Relaxed structures from a DFT study of Ta on Nb's site at the 1/2⟨111⟩ edge dislocation in Nb (Im-3m)

They can include metastable forms and reference structures, such as a clean host or a free molecule. Learned potentials proposed many of the starting structures, and made any amorphous part.

The defect in the dipole's cell (Nb413Ta), relaxed in PBEsol with the first 229 atoms held:
414
Lattice="32.6508 0 0 0.5205 27.8185 -2.6723 0 0 8.0168" pbc="T T T"
Nb 30.641 17.416 -1.363
Nb 0.674 17.587 -1.374
Nb 3.41 17.716 -1.375
Nb 6.192 17.789 -1.361
Nb 30.101 22.166 -1.311
Nb 33.038 22.281 -1.326
Nb 3.279 22.367 -1.34
Nb 6.155 22.422 -1.344
Nb 29.822 26.549 -1.328
Nb 32.827 26.71 -1.335
Nb 3.171 26.859 -1.346
Nb 6.121 26.969 -1.348
Nb 3.302 5.685 -0.053
Nb 6.39 5.885 -0.086
Nb 30.233 0.993 -0.014
Nb 0.581 1.146 -0.026
Nb 3.584 1.307 -0.032
Nb 6.557 1.438 -0.029
Nb 21.5 5.403 -0.008
Nb 24.36 5.384 -0.013
Nb 27.224 5.407 -0.016
Nb 30.104 5.469 -0.021
Nb 0.351 5.561 -0.037
Nb 15.724 5.557 0.021
Nb 12.765 5.692 0.037
Nb 21.573 10.046 -0.038
Nb 24.371 10.016 -0.019
Nb 27.172 10.042 0.006
Nb 18.805 10.137 -0.041
Nb 29.946 10.129 0.016
Nb 16.091 10.279 -0.03
Nb 32.67 10.267 0.012
Nb 2.693 10.448 0
Nb 13.425 10.468 -0.014
Nb 5.356 10.669 -0.003
Nb 10.761 10.688 -0.009
Nb 8.059 10.792 -0.005
Nb 29.842 14.923 -0.013
Nb 32.517 15.11 -0.025
Nb 2.559 15.285 -0.034
Nb 5.293 15.411 -0.029
Nb 8.061 15.461 -0.008
Nb 32.262 19.936 -0.008
Nb 2.405 20.04 -0.023
Nb 5.227 20.105 -0.019
Nb 31.93 24.455 0.021
Nb 2.25 24.59 0.007
Nb 5.172 24.683 -0.001
Nb 9.659 5.895 0.06
Nb 4.67 8.166 1.25
Nb 7.227 8.385 1.241
Nb 26.281 3.11 1.319
Nb 29.187 3.184 1.31
Nb 32.135 3.3 1.299
Nb 2.482 3.455 1.286
Nb 5.515 3.633 1.29
Nb 8.533 3.694 1.328
Nb 20.587 7.726 1.312
Nb 23.418 7.691 1.316
Nb 26.255 7.699 1.328
Nb 29.085 7.746 1.334
Nb 17.778 7.8 1.318
Nb 31.895 7.833 1.331
Nb 15.009 7.916 1.344
Nb 2.006 7.959 1.305
Nb 26.223 12.377 1.333
Nb 28.975 12.471 1.346
Nb 31.684 12.628 1.341
Nb 1.711 12.812 1.332
Nb 4.395 12.996 1.317
Nb 7.131 13.103 1.322
Nb 9.905 13.091 1.343
Nb 31.532 17.478 1.306
Nb 1.579 17.634 1.296
Nb 4.333 17.747 1.3
Nb 7.125 17.8 1.319
Nb 1.353 22.313 1.34
Nb 4.239 22.39 1.33
Nb 7.11 22.431 1.327
Nb 30.823 26.603 1.343
Nb 1.178 26.762 1.334
Nb 4.16 26.903 1.324
Nb 7.095 26.991 1.324
Nb 12.324 8.103 1.392
Nb 9.76 8.363 1.449
Nb 31.087 22.209 1.356
Nb 1.583 1.199 2.643
Nb 4.579 1.356 2.639
Nb 7.54 1.46 2.65
Nb 31.067 5.497 2.647
Nb 1.327 5.598 2.631
Nb 4.307 5.744 2.611
Nb 7.445 5.911 2.619
Nb 22.504 10.029 2.639
Nb 19.723 10.1 2.63
Nb 16.988 10.227 2.637
Nb 0.761 15.171 2.644
Nb 3.465 15.334 2.638
Nb 6.213 15.436 2.649
Nb 3.344 20.066 2.65
Nb 28.252 0.904 2.662
Nb 31.23 1.042 2.654
Nb 22.454 5.392 2.662
Nb 25.314 5.388 2.658
Nb 28.182 5.424 2.655
Nb 13.761 5.641 2.702
Nb 10.708 5.841 2.738
Nb 25.306 10.019 2.662
Nb 28.101 10.064 2.683
Nb 30.86 10.171 2.688
Nb 0.913 10.322 2.68
Nb 14.311 10.4 2.653
Nb 3.578 10.52 2.668
Nb 11.655 10.622 2.663
Nb 6.257 10.727 2.669
Nb 8.96 10.781 2.669
Nb 28.047 14.807 2.669
Nb 30.734 14.987 2.653
Nb 8.987 15.458 2.673
Nb 30.434 19.843 2.684
Nb 0.537 19.975 2.656
Nb 6.172 20.118 2.656
Nb 29.923 24.346 2.7
Nb 32.925 24.504 2.688
Nb 3.228 24.626 2.676
Nb 6.139 24.705 2.668
Nb 5.519 8.267 3.889
Nb 27.246 3.13 3.988
Nb 30.165 3.218 3.98
Nb 0.478 3.348 3.967
Nb 3.492 3.516 3.958
Nb 6.523 3.672 3.973
Nb 9.539 3.677 4.014
Nb 21.529 7.71 3.985
Nb 24.364 7.689 3.992
Nb 27.2 7.711 4.003
Nb 18.711 7.77 3.987
Nb 30.025 7.771 4.008
Nb 0.172 7.871 3.996
Nb 15.926 7.873 4.006
Nb 2.905 8.016 3.965
Nb 13.208 8.029 4.043
Nb 8.07 8.384 3.988
Nb 24.373 12.36 3.989
Nb 27.144 12.4 4.012
Nb 29.883 12.518 4.019
Nb 32.579 12.689 4.011
Nb 2.602 12.876 4
Nb 5.299 13.046 3.986
Nb 8.057 13.111 4.001
Nb 10.819 13.059 4.019
Nb 29.754 17.349 3.986
Nb 32.425 17.535 3.974
Nb 2.492 17.678 3.969
Nb 5.261 17.772 3.977
Nb 8.06 17.805 4
Nb 32.066 22.247 4.025
Nb 2.317 22.342 4.008
Nb 5.198 22.408 4.001
Nb 31.825 26.657 4.012
Nb 2.176 26.812 4.002
Nb 5.144 26.94 3.997
Nb 8.065 27.003 3.995
Nb 10.613 8.295 4.126
Nb 29.24 0.946 5.333
Nb 32.231 1.093 5.322
Nb 2.585 1.254 5.315
Nb 5.571 1.402 5.312
Nb 8.523 1.462 5.334
Nb 23.407 5.386 5.333
Nb 26.268 5.395 5.329
Nb 29.142 5.445 5.326
Nb 32.032 5.528 5.313
Nb 2.31 5.639 5.299
Nb 5.342 5.82 5.266
Nb 23.437 10.02 5.318
Nb 26.24 10.027 5.343
Nb 20.645 10.069 5.304
Nb 17.893 10.18 5.306
Nb 15.199 10.337 5.321
Nb 1.804 10.383 5.349
Nb 12.541 10.544 5.335
Nb 4.464 10.599 5.34
Nb 9.86 10.743 5.339
Nb 7.158 10.771 5.339
Nb 28.947 14.862 5.337
Nb 31.625 15.049 5.323
Nb 1.658 15.23 5.313
Nb 4.376 15.377 5.312
Nb 7.136 15.454 5.328
Nb 31.343 19.893 5.346
Nb 1.47 20.009 5.324
Nb 4.285 20.088 5.324
Nb 7.117 20.128 5.332
Nb 4.203 24.656 5.346
Nb 7.102 24.72 5.337
Nb 14.746 5.596 5.37
Nb 11.752 5.76 5.393
Nb 8.58 5.912 5.356
Nb 29.026 10.093 5.359
Nb 31.768 10.217 5.36
Nb 30.93 24.403 5.37
Nb 1.266 24.55 5.356
Nb 31.147 3.257 6.648
Nb 1.477 3.4 6.634
Nb 4.504 3.579 6.631
Nb 3.794 8.084 6.621
Nb 6.368 8.347 6.551
Nb 28.215 3.155 6.657
Nb 10.547 3.64 6.699
Nb 7.53 3.692 6.659
Nb 19.647 7.746 6.658
Nb 22.473 7.699 6.658
Nb 25.31 7.691 6.669
Nb 28.143 7.726 6.677
Nb 16.848 7.834 6.669
Nb 30.961 7.8 6.679
Nb 1.093 7.912 6.66
Nb 14.101 7.968 6.701
Nb 8.903 8.386 6.742
Nb 25.299 12.364 6.67
Nb 28.062 12.431 6.688
Nb 30.786 12.571 6.689
Nb 0.82 12.751 6.68
Nb 3.497 12.938 6.667
Nb 11.725 13.014 6.689
Nb 6.211 13.083 6.66
Nb 8.982 13.107 6.681
Nb 11.458 8.194 6.768
Nb 25.285 17.039 -1.355
Nb 22.584 17.096 -1.354
Nb 27.982 17.197 -1.356
Nb 19.908 17.302 -1.351
Nb 23.784 21.913 -1.39
Nb 20.638 22.087 -1.39
Nb 17.668 22.238 -1.39
Nb 14.762 22.342 -1.367
Nb 11.88 22.409 -1.353
Nb 23.891 26.363 -1.353
Nb 20.929 26.482 -1.363
Nb 17.925 26.646 -1.359
Nb 14.923 26.809 -1.354
Nb 11.954 26.942 -1.352
Nb 9.033 27.004 -1.351
Nb 17.246 17.504 -1.335
Nb 14.547 17.658 -1.32
Nb 8.994 17.804 -1.337
Nb 11.789 17.763 -1.32
Nb 27.048 21.975 -1.275
Nb 9.017 22.437 -1.348
Nb 26.84 26.405 -1.327
Nb 21.852 19.557 -0.134
Nb 19.241 19.803 -0.059
Nb 19.836 24.329 -0.054
Nb 24.355 0.816 -0.009
Nb 21.44 0.858 -0.006
Nb 27.271 0.869 -0.011
Nb 18.481 0.981 -0.003
Nb 15.48 1.141 0.004
Nb 12.476 1.31 0.004
Nb 9.505 1.443 -0.002
Nb 18.624 5.462 0.002
Nb 24.378 14.71 -0.02
Nb 21.622 14.775 -0.035
Nb 27.141 14.761 -0.002
Nb 18.927 14.945 -0.018
Nb 16.255 15.134 0
Nb 13.566 15.307 0.016
Nb 10.831 15.424 0.013
Nb 24.399 19.437 -0.033
Nb 29.541 19.783 0.025
Nb 16.518 19.968 -0.015
Nb 8.063 20.132 -0.009
Nb 10.899 20.117 -0.001
Nb 13.723 20.061 -0.003
Nb 25.881 24.14 0.008
Nb 22.864 24.155 -0.032
Nb 28.911 24.283 0.027
Nb 16.832 24.486 -0.035
Nb 13.867 24.625 -0.031
Nb 8.064 24.729 -0.011
Nb 10.952 24.706 -0.021
Nb 26.943 19.522 0.104
Nb 20.501 3.146 1.34
Nb 23.394 3.093 1.328
Nb 17.57 3.249 1.349
Nb 20.691 12.442 1.294
Nb 23.449 12.366 1.308
Nb 17.977 12.588 1.302
Nb 15.299 12.77 1.318
Nb 12.624 12.958 1.338
Nb 23.483 17.05 1.316
Nb 26.185 17.077 1.316
Nb 20.793 17.224 1.321
Nb 28.87 17.274 1.317
Nb 18.137 17.442 1.332
Nb 15.454 17.613 1.347
Nb 9.928 17.797 1.343
Nb 24.924 21.909 1.346
Nb 21.674 22.005 1.253
Ta 18.655 22.191 1.288
Nb 15.725 22.311 1.301
Nb 9.969 22.432 1.323
Nb 12.837 22.391 1.316
Nb 21.92 26.427 1.312
Nb 24.873 26.358 1.331
Nb 27.83 26.449 1.347
Nb 18.929 26.593 1.313
Nb 15.922 26.756 1.314
Nb 12.936 26.906 1.32
Nb 10.002 26.993 1.32
Nb 14.586 3.4 1.364
Nb 11.555 3.588 1.362
Nb 12.713 17.734 1.354
Nb 28.092 22.053 1.379
Nb 22.695 19.478 2.529
Nb 22.533 14.74 2.639
Nb 19.821 14.883 2.648
Nb 20.121 19.752 2.596
Nb 17.428 19.916 2.644
Nb 20.836 24.249 2.619
Nb 17.817 24.455 2.634
Nb 14.843 24.588 2.639
Nb 11.918 24.685 2.647
Nb 22.415 0.835 2.665
Nb 25.323 0.824 2.662
Nb 19.475 0.933 2.667
Nb 16.483 1.086 2.674
Nb 13.477 1.254 2.676
Nb 10.491 1.408 2.675
Nb 19.585 5.438 2.67
Nb 16.696 5.521 2.687
Nb 25.303 14.714 2.66
Nb 17.146 15.072 2.667
Nb 14.467 15.253 2.684
Nb 11.748 15.393 2.689
Nb 25.231 19.433 2.721
Nb 27.786 19.622 2.746
Nb 14.653 20.033 2.668
Nb 9.008 20.132 2.667
Nb 11.842 20.102 2.672
Nb 23.868 24.131 2.653
Nb 26.889 24.173 2.692
Nb 9.026 24.729 2.658
Nb 22.728 21.942 3.92
Nb 21.468 3.122 4.008
Nb 24.356 3.092 3.997
Nb 18.552 3.209 4.018
Nb 15.586 3.345 4.031
Nb 12.568 3.525 4.036
Nb 21.606 12.408 3.969
Nb 18.876 12.533 3.97
Nb 16.19 12.708 3.985
Nb 13.518 12.897 4.004
Nb 24.383 17.03 3.988
Nb 27.087 17.131 3.986
Nb 21.683 17.155 3.993
Nb 19.025 17.377 3.999
Nb 16.354 17.56 4.015
Nb 13.632 17.699 4.026
Nb 10.86 17.783 4.021
Nb 29.105 22.118 4.04
Nb 19.645 22.15 3.961
Nb 16.701 22.278 3.955
Nb 8.063 22.437 3.998
Nb 10.924 22.423 3.993
Nb 13.801 22.369 3.984
Nb 22.907 26.388 3.985
Nb 25.855 26.373 4.012
Nb 19.932 26.533 3.983
Nb 28.824 26.497 4.018
Nb 16.922 26.704 3.987
Nb 13.927 26.86 3.993
Nb 10.976 26.972 3.992
Nb 25.999 21.923 4.065
Nb 23.556 19.44 5.237
Nb 21.001 19.663 5.246
Nb 23.385 0.818 5.337
Nb 26.294 0.843 5.334
Nb 20.46 0.891 5.339
Nb 17.483 1.033 5.344
Nb 14.478 1.198 5.349
Nb 11.482 1.362 5.349
Nb 20.543 5.418 5.339
Nb 23.453 14.719 5.317
Nb 26.226 14.73 5.339
Nb 20.718 14.827 5.314
Nb 18.037 15.009 5.333
Nb 18.341 19.87 5.303
Nb 15.587 20.001 5.335
Nb 9.954 20.126 5.342
Nb 12.783 20.084 5.343
Nb 24.875 24.126 5.339
Nb 21.856 24.198 5.299
Nb 18.824 24.389 5.295
Nb 15.83 24.543 5.309
Nb 9.988 24.722 5.328
Nb 12.888 24.658 5.317
Nb 17.661 5.49 5.353
Nb 15.363 15.196 5.351
Nb 9.91 15.446 5.353
Nb 12.659 15.353 5.362
Nb 26.09 19.455 5.444
Nb 28.655 19.71 5.388
Nb 27.899 24.222 5.371
Nb 22.526 12.383 6.646
Nb 19.78 12.484 6.639
Nb 22.433 3.104 6.676
Nb 25.318 3.097 6.666
Nb 19.529 3.174 6.687
Nb 16.581 3.295 6.698
Nb 13.58 3.459 6.709
Nb 17.081 12.647 6.652
Nb 14.409 12.833 6.669

The defect in the dipole's cell (Nb413Ta), relaxed in PBEsol with the first 232 atoms held:
414
Lattice="32.6508 0 0 0.5205 27.8185 -2.6723 0 0 8.0168" pbc="T T T"
Nb 0.674 17.587 -1.374
Nb 3.41 17.716 -1.375
Nb 6.192 17.789 -1.361
Nb 11.954 26.943 -1.353
Nb 9.033 27.004 -1.351
Nb 33.038 22.281 -1.326
Nb 3.279 22.367 -1.34
Nb 6.155 22.422 -1.344
Nb 9.017 22.437 -1.348
Nb 26.84 26.405 -1.327
Nb 29.822 26.549 -1.328
Nb 32.827 26.71 -1.335
Nb 3.171 26.859 -1.346
Nb 6.121 26.969 -1.348
Nb 3.302 5.685 -0.053
Nb 6.39 5.885 -0.086
Nb 24.354 0.816 -0.009
Nb 21.44 0.858 -0.006
Nb 27.271 0.87 -0.011
Nb 18.482 0.978 -0.004
Nb 30.233 0.993 -0.014
Nb 0.581 1.146 -0.026
Nb 15.481 1.141 0.003
Nb 3.584 1.307 -0.032
Nb 12.477 1.31 0.004
Nb 6.557 1.438 -0.029
Nb 9.505 1.443 -0.002
Nb 21.5 5.403 -0.008
Nb 24.36 5.384 -0.013
Nb 27.224 5.407 -0.016
Nb 18.624 5.462 0.002
Nb 30.104 5.469 -0.021
Nb 0.351 5.561 -0.037
Nb 15.724 5.557 0.021
Nb 12.765 5.692 0.037
Nb 29.946 10.129 0.016
Nb 32.67 10.267 0.012
Nb 2.693 10.448 0
Nb 5.356 10.669 -0.003
Nb 8.059 10.792 -0.005
Nb 32.517 15.11 -0.025
Nb 2.559 15.285 -0.034
Nb 5.293 15.411 -0.029
Nb 8.061 15.461 -0.008
Nb 32.262 19.936 -0.008
Nb 2.405 20.04 -0.023
Nb 5.227 20.105 -0.019
Nb 8.063 20.132 -0.009
Nb 28.912 24.283 0.028
Nb 31.93 24.455 0.021
Nb 2.25 24.59 0.007
Nb 5.172 24.683 -0.001
Nb 8.065 24.728 -0.011
Nb 10.952 24.707 -0.021
Nb 9.659 5.895 0.06
Nb 4.67 8.166 1.25
Nb 7.227 8.385 1.241
Nb 20.5 3.145 1.339
Nb 23.394 3.094 1.328
Nb 26.281 3.11 1.319
Nb 17.57 3.249 1.349
Nb 29.187 3.184 1.31
Nb 32.135 3.3 1.299
Nb 2.482 3.455 1.286
Nb 5.515 3.633 1.29
Nb 8.533 3.694 1.328
Nb 26.255 7.699 1.328
Nb 29.085 7.746 1.334
Nb 31.895 7.833 1.331
Nb 2.006 7.959 1.305
Nb 31.684 12.628 1.341
Nb 1.711 12.812 1.332
Nb 4.395 12.996 1.317
Nb 7.131 13.103 1.322
Nb 31.532 17.478 1.306
Nb 1.579 17.634 1.296
Nb 4.333 17.747 1.3
Nb 7.125 17.8 1.319
Nb 1.353 22.313 1.34
Nb 4.239 22.39 1.33
Nb 7.11 22.431 1.327
Nb 27.831 26.449 1.347
Nb 30.823 26.603 1.343
Nb 1.178 26.762 1.334
Nb 4.16 26.903 1.324
Nb 12.938 26.906 1.319
Nb 7.095 26.991 1.324
Nb 10.002 26.994 1.32
Nb 14.587 3.4 1.363
Nb 11.556 3.588 1.361
Nb 12.324 8.103 1.392
Nb 9.76 8.363 1.449
Nb 31.087 22.209 1.356
Nb 1.583 1.199 2.643
Nb 4.579 1.356 2.639
Nb 7.54 1.46 2.65
Nb 31.067 5.497 2.647
Nb 1.327 5.598 2.631
Nb 4.307 5.744 2.611
Nb 7.445 5.911 2.619
Nb 0.761 15.171 2.644
Nb 3.465 15.334 2.638
Nb 6.213 15.436 2.649
Nb 3.344 20.066 2.65
Nb 22.415 0.834 2.666
Nb 25.322 0.824 2.663
Nb 19.474 0.93 2.667
Nb 28.252 0.904 2.662
Nb 31.23 1.042 2.654
Nb 16.484 1.085 2.673
Nb 13.477 1.254 2.675
Nb 10.491 1.409 2.674
Nb 19.585 5.438 2.669
Nb 22.454 5.392 2.662
Nb 25.314 5.388 2.658
Nb 28.182 5.424 2.655
Nb 16.697 5.521 2.687
Nb 13.761 5.641 2.702
Nb 10.708 5.841 2.738
Nb 30.86 10.171 2.688
Nb 0.913 10.322 2.68
Nb 3.578 10.52 2.668
Nb 6.257 10.727 2.669
Nb 8.96 10.781 2.669
Nb 0.537 19.975 2.656
Nb 6.172 20.118 2.656
Nb 29.923 24.346 2.7
Nb 32.925 24.504 2.688
Nb 3.228 24.626 2.676
Nb 6.139 24.705 2.668
Nb 9.026 24.729 2.659
Nb 5.519 8.267 3.889
Nb 21.468 3.121 4.008
Nb 24.356 3.092 3.997
Nb 27.246 3.13 3.988
Nb 18.552 3.208 4.018
Nb 30.165 3.218 3.98
Nb 0.478 3.348 3.967
Nb 15.587 3.345 4.031
Nb 3.492 3.516 3.958
Nb 12.568 3.525 4.036
Nb 6.523 3.672 3.973
Nb 9.539 3.677 4.014
Nb 27.2 7.711 4.003
Nb 30.025 7.771 4.008
Nb 0.172 7.871 3.996
Nb 2.905 8.016 3.965
Nb 13.208 8.029 4.043
Nb 8.07 8.384 3.988
Nb 32.579 12.689 4.011
Nb 2.602 12.876 4
Nb 5.299 13.046 3.986
Nb 8.057 13.111 4.001
Nb 32.425 17.535 3.974
Nb 2.492 17.678 3.969
Nb 5.261 17.772 3.977
Nb 8.06 17.805 4
Nb 32.066 22.247 4.025
Nb 2.317 22.342 4.008
Nb 5.198 22.408 4.001
Nb 8.063 22.436 3.999
Nb 28.824 26.497 4.018
Nb 31.825 26.657 4.012
Nb 2.176 26.812 4.002
Nb 5.144 26.94 3.997
Nb 8.065 27.003 3.995
Nb 10.976 26.972 3.992
Nb 10.613 8.295 4.126
Nb 23.385 0.819 5.338
Nb 26.294 0.843 5.334
Nb 20.46 0.89 5.339
Nb 29.24 0.946 5.333
Nb 17.484 1.03 5.343
Nb 32.231 1.093 5.322
Nb 14.479 1.197 5.348
Nb 2.585 1.254 5.315
Nb 5.571 1.402 5.312
Nb 11.483 1.362 5.349
Nb 8.523 1.462 5.334
Nb 20.543 5.418 5.339
Nb 23.407 5.386 5.333
Nb 26.268 5.395 5.329
Nb 29.142 5.445 5.326
Nb 32.032 5.528 5.313
Nb 2.31 5.639 5.299
Nb 5.342 5.82 5.266
Nb 1.804 10.383 5.349
Nb 4.464 10.599 5.34
Nb 9.86 10.743 5.339
Nb 7.158 10.771 5.339
Nb 31.625 15.049 5.323
Nb 1.658 15.23 5.313
Nb 4.376 15.377 5.312
Nb 7.136 15.454 5.328
Nb 31.343 19.893 5.346
Nb 1.47 20.009 5.324
Nb 4.285 20.088 5.324
Nb 7.117 20.128 5.332
Nb 4.203 24.656 5.346
Nb 7.102 24.72 5.337
Nb 9.988 24.722 5.328
Nb 17.661 5.49 5.352
Nb 14.746 5.596 5.37
Nb 11.752 5.76 5.393
Nb 8.58 5.912 5.356
Nb 29.026 10.093 5.359
Nb 31.768 10.217 5.36
Nb 30.93 24.403 5.37
Nb 1.266 24.55 5.356
Nb 31.147 3.257 6.648
Nb 1.477 3.4 6.634
Nb 4.504 3.579 6.631
Nb 3.794 8.084 6.621
Nb 6.368 8.347 6.551
Nb 22.432 3.104 6.676
Nb 25.318 3.097 6.667
Nb 19.529 3.174 6.687
Nb 28.215 3.155 6.657
Nb 16.581 3.294 6.699
Nb 13.58 3.459 6.709
Nb 10.547 3.64 6.699
Nb 7.53 3.692 6.659
Nb 28.143 7.726 6.677
Nb 30.961 7.8 6.679
Nb 1.093 7.912 6.66
Nb 8.903 8.386 6.742
Nb 30.786 12.571 6.689
Nb 0.82 12.751 6.68
Nb 3.497 12.938 6.667
Nb 6.211 13.083 6.66
Nb 8.982 13.107 6.681
Nb 11.458 8.194 6.768
Nb 25.289 17.042 -1.353
Nb 22.602 17.093 -1.352
Nb 27.983 17.198 -1.355
Ta 19.907 17.305 -1.355
Nb 30.642 17.417 -1.363
Nb 23.796 21.913 -1.39
Nb 20.65 22.081 -1.404
Nb 17.668 22.238 -1.387
Nb 14.758 22.344 -1.366
Nb 11.879 22.411 -1.354
Nb 23.89 26.363 -1.351
Nb 20.927 26.476 -1.363
Nb 17.928 26.643 -1.361
Nb 14.924 26.81 -1.356
Nb 17.223 17.507 -1.342
Nb 14.54 17.658 -1.322
Nb 8.993 17.804 -1.336
Nb 11.787 17.762 -1.321
Nb 27.052 21.977 -1.275
Nb 30.102 22.167 -1.311
Nb 21.838 19.541 -0.143
Nb 19.234 19.812 -0.058
Nb 19.838 24.316 -0.051
Nb 21.572 10.047 -0.039
Nb 24.37 10.017 -0.019
Nb 27.172 10.042 0.006
Nb 18.805 10.137 -0.041
Nb 16.091 10.279 -0.029
Nb 13.425 10.467 -0.014
Nb 10.761 10.687 -0.009
Nb 24.378 14.709 -0.017
Nb 21.618 14.785 -0.039
Nb 27.142 14.761 -0.001
Nb 18.924 14.949 -0.02
Nb 29.843 14.923 -0.013
Nb 16.249 15.134 -0.002
Nb 13.563 15.304 0.015
Nb 10.829 15.423 0.014
Nb 24.391 19.444 -0.027
Nb 29.539 19.784 0.025
Nb 16.504 19.963 -0.022
Nb 10.898 20.117 -0.001
Nb 13.717 20.063 -0.002
Nb 25.883 24.141 0.008
Nb 22.867 24.153 -0.032
Nb 16.824 24.494 -0.044
Nb 13.863 24.627 -0.031
Nb 26.939 19.524 0.104
Nb 21.691 21.999 1.248
Nb 20.587 7.726 1.312
Nb 23.418 7.692 1.316
Nb 17.778 7.799 1.318
Nb 15.009 7.916 1.345
Nb 20.691 12.445 1.292
Nb 23.447 12.367 1.309
Nb 26.222 12.378 1.333
Nb 28.976 12.47 1.346
Nb 17.976 12.587 1.3
Nb 15.299 12.769 1.318
Nb 12.623 12.957 1.338
Nb 9.904 13.09 1.343
Nb 23.486 17.049 1.319
Nb 26.186 17.079 1.319
Nb 20.797 17.221 1.325
Nb 28.87 17.275 1.317
Nb 18.138 17.442 1.316
Nb 15.45 17.611 1.348
Nb 9.928 17.797 1.343
Nb 24.934 21.91 1.349
Nb 18.654 22.195 1.281
Nb 15.723 22.312 1.299
Nb 9.969 22.433 1.323
Nb 12.837 22.393 1.316
Nb 21.92 26.426 1.311
Nb 24.873 26.358 1.332
Nb 18.931 26.586 1.311
Nb 15.924 26.755 1.313
Nb 12.71 17.734 1.353
Nb 28.095 22.054 1.379
Nb 22.693 19.472 2.528
Nb 22.502 10.03 2.638
Nb 19.722 10.1 2.63
Nb 16.989 10.228 2.638
Nb 22.532 14.739 2.64
Nb 19.819 14.885 2.646
Nb 20.123 19.743 2.597
Nb 17.427 19.92 2.639
Nb 20.85 24.251 2.623
Nb 17.822 24.44 2.623
Nb 14.844 24.588 2.637
Nb 11.918 24.686 2.647
Nb 25.306 10.019 2.663
Nb 28.101 10.064 2.683
Nb 14.311 10.399 2.653
Nb 11.655 10.621 2.663
Nb 25.305 14.714 2.661
Nb 28.048 14.807 2.669
Nb 30.735 14.987 2.654
Nb 17.145 15.073 2.664
Nb 14.465 15.252 2.683
Nb 11.746 15.392 2.689
Nb 8.986 15.458 2.673
Nb 25.228 19.436 2.724
Nb 27.785 19.624 2.747
Nb 30.434 19.844 2.684
Nb 14.651 20.035 2.666
Nb 9.008 20.132 2.667
Nb 11.84 20.103 2.672
Nb 23.873 24.131 2.653
Nb 26.891 24.175 2.693
Nb 22.736 21.938 3.917
Nb 19.645 22.145 3.949
Nb 21.529 7.711 3.985
Nb 24.364 7.689 3.992
Nb 18.711 7.771 3.987
Nb 15.926 7.873 4.006
Nb 21.605 12.408 3.969
Nb 24.373 12.361 3.99
Nb 27.145 12.4 4.012
Nb 18.875 12.537 3.969
Nb 29.883 12.518 4.018
Nb 16.19 12.707 3.985
Nb 13.518 12.896 4.004
Nb 10.818 13.058 4.018
Nb 24.385 17.03 3.987
Nb 27.088 17.132 3.988
Nb 21.678 17.152 4.004
Nb 29.754 17.35 3.986
Nb 19.014 17.379 3.988
Nb 16.347 17.561 4.009
Nb 13.629 17.699 4.023
Nb 10.858 17.783 4.021
Nb 29.107 22.118 4.041
Nb 16.695 22.278 3.964
Nb 10.923 22.424 3.993
Nb 13.798 22.37 3.984
Nb 22.907 26.388 3.986
Nb 25.856 26.374 4.013
Nb 19.932 26.529 3.982
Nb 16.926 26.7 3.984
Nb 13.928 26.86 3.991
Nb 26.005 21.924 4.067
Nb 23.558 19.439 5.238
Nb 21 19.656 5.241
Nb 23.436 10.02 5.317
Nb 26.24 10.027 5.343
Nb 20.645 10.07 5.303
Nb 17.893 10.181 5.306
Nb 15.2 10.337 5.32
Nb 12.541 10.543 5.335
Nb 23.457 14.719 5.319
Nb 26.229 14.729 5.34
Nb 20.718 14.829 5.313
Nb 28.948 14.863 5.336
Nb 18.039 15.022 5.335
Nb 15.36 15.193 5.348
Nb 18.341 19.863 5.303
Nb 15.584 20.003 5.332
Nb 9.954 20.127 5.342
Nb 12.781 20.085 5.343
Nb 24.876 24.127 5.339
Nb 21.859 24.195 5.3
Nb 18.827 24.381 5.292
Nb 15.831 24.543 5.305
Nb 12.888 24.659 5.316
Nb 9.91 15.445 5.353
Nb 12.658 15.353 5.361
Nb 26.09 19.457 5.446
Nb 28.655 19.712 5.389
Nb 27.9 24.224 5.371
Nb 22.525 12.385 6.647
Nb 19.779 12.489 6.638
Nb 19.647 7.747 6.657
Nb 22.473 7.699 6.658
Nb 25.309 7.691 6.668
Nb 16.848 7.834 6.669
Nb 14.101 7.967 6.701
Nb 25.299 12.363 6.67
Nb 28.062 12.43 6.689
Nb 17.081 12.649 6.65
Nb 14.409 12.831 6.669
Nb 11.724 13.012 6.688
